Relaxed surfaces of InV2Ru3 (P-3m1)

Miller indices refer to the conventional cell with roughly a = 4.3 Å, c = 5.3 Å. A slab's termination, or an adsorbate's site, needn't be the most stable one. Unless it was free, the lattice is the bulk crystal's, which may come from another functional.

A (0001) slab (2 In, 6 Ru and 4 V atoms, net moment 0.2 μB), relaxed in r2SCAN with the first 5 atoms held:
12
Lattice="4.3112 0 0 -2.1556 3.7336 0 0 0 24.2633" pbc="T T F"
Ru 0 2.489 10.584
In 0 0 11.616
Ru 2.156 1.245 12.647
V 0 2.489 13.399
Ru 0 0 14.3
Ru 2.156 1.245 7.6
V 0 2.489 8.155
Ru 0 0 8.9
V 2.156 1.245 9.822
V 2.156 1.245 15.364
Ru 0 2.489 15.758
In 0 0 17.046

A (10-11) slab (8 In, 24 Ru and 16 V atoms, net moment 5.2 μB), relaxed in r2SCAN:
48
Lattice="4.3112 0 0 0 13.0765 0 0 0 26.8199" pbc="T T F"
Ru 0 1.835 7.661
V 0 7.514 8.024
V 2.156 0.608 8.06
In 2.156 10.658 8.241
In 0 4.516 8.39
Ru 2.156 6.276 8.586
Ru 0 12.263 8.602
Ru 2.156 2.965 9.31
Ru 0 9.492 9.403
V 0 1.545 9.782
V 2.156 8.188 9.854
Ru 2.156 0.008 10.338
Ru 0 6.568 10.43
V 2.156 5.106 10.721
V 0 11.713 10.87
Ru 0 3.833 11.348
Ru 2.156 10.481 11.482
In 2.156 2.229 11.835
In 0 8.844 11.935
Ru 2.156 7.26 12.296
Ru 0 0.661 12.367
V 0 5.957 12.846
V 2.156 12.437 13.003
Ru 2.156 4.483 13.3
Ru 0 11.01 13.52
V 0 3.056 13.817
V 2.156 9.536 13.974
Ru 2.156 1.756 14.453
Ru 0 8.233 14.524
In 2.156 6.649 14.885
In 0 0.188 14.985
Ru 0 5.012 15.338
Ru 2.156 11.66 15.472
V 2.156 3.78 15.95
V 0 10.387 16.099
Ru 2.156 8.925 16.39
Ru 0 2.408 16.482
V 2.156 0.872 17.037
V 0 7.305 16.966
Ru 2.156 6.001 17.417
Ru 0 12.528 17.51
Ru 2.156 3.23 18.218
Ru 0 9.217 18.234
In 2.156 10.977 18.43
In 0 4.835 18.579
V 0 1.809 18.76
V 2.156 7.979 18.796
Ru 2.156 0.582 19.159

A (11-20) slab (5 In, 15 Ru and 10 V atoms), relaxed in r2SCAN:
30
Lattice="5.3674 0 0 0 7.4671 0 0 0 23.1823" pbc="T T F"
In 0 0 6.825
Ru 1.221 2.501 7.405
V 3.566 2.477 7.365
V 1.802 4.99 7.365
Ru 4.146 4.966 7.405
Ru 2.684 0 7.497
V 1.698 1.218 9.365
Ru 4.39 1.228 9.42
Ru 0.977 6.239 9.42
V 3.669 6.249 9.365
In 0 3.734 9.459
Ru 2.684 3.734 9.475
In 0 0 11.591
Ru 2.684 0 11.591
V 3.551 2.428 11.591
Ru 1.092 2.486 11.591
V 1.816 5.039 11.591
Ru 4.275 4.981 11.591
In 0 3.734 13.723
Ru 2.684 3.734 13.707
V 1.698 1.218 13.817
Ru 4.39 1.228 13.763
Ru 0.977 6.239 13.763
V 3.669 6.249 13.817
Ru 2.684 0 15.685
Ru 1.221 2.501 15.778
V 3.566 2.477 15.817
V 1.802 4.99 15.817
Ru 4.146 4.966 15.778
In 0 0 16.357

A (10-12) slab (5 In, 15 Ru and 10 V atoms, net moment 0.7 μB), relaxed in r2SCAN:
30
Lattice="4.3112 0 0 0 9.196 0 0 0 23.4991" pbc="T T F"
In 0 3.214 6.931
V 0 6.236 7.427
V 0 0.099 7.53
Ru 2.156 1.653 7.536
Ru 2.156 7.68 7.524
Ru 2.156 4.83 7.619
V 2.156 3.11 9.417
Ru 0 4.649 9.533
V 2.156 6.204 9.526
Ru 0 7.643 9.456
In 2.156 0.075 9.636
Ru 0 1.762 9.672
Ru 2.156 4.622 11.579
Ru 2.156 1.668 11.75
V 0 3.217 11.707
In 0 6.266 11.75
V 0 0.119 11.792
Ru 2.156 7.909 11.92
Ru 0 1.573 13.827
In 2.156 3.26 13.863
Ru 0 4.889 14.043
V 2.156 6.327 13.973
Ru 0 7.882 13.966
V 2.156 0.225 14.082
Ru 2.156 7.701 15.88
Ru 2.156 1.683 15.963
V 0 3.236 15.969
Ru 2.156 4.851 15.975
V 0 6.295 16.072
In 0 0.121 16.568
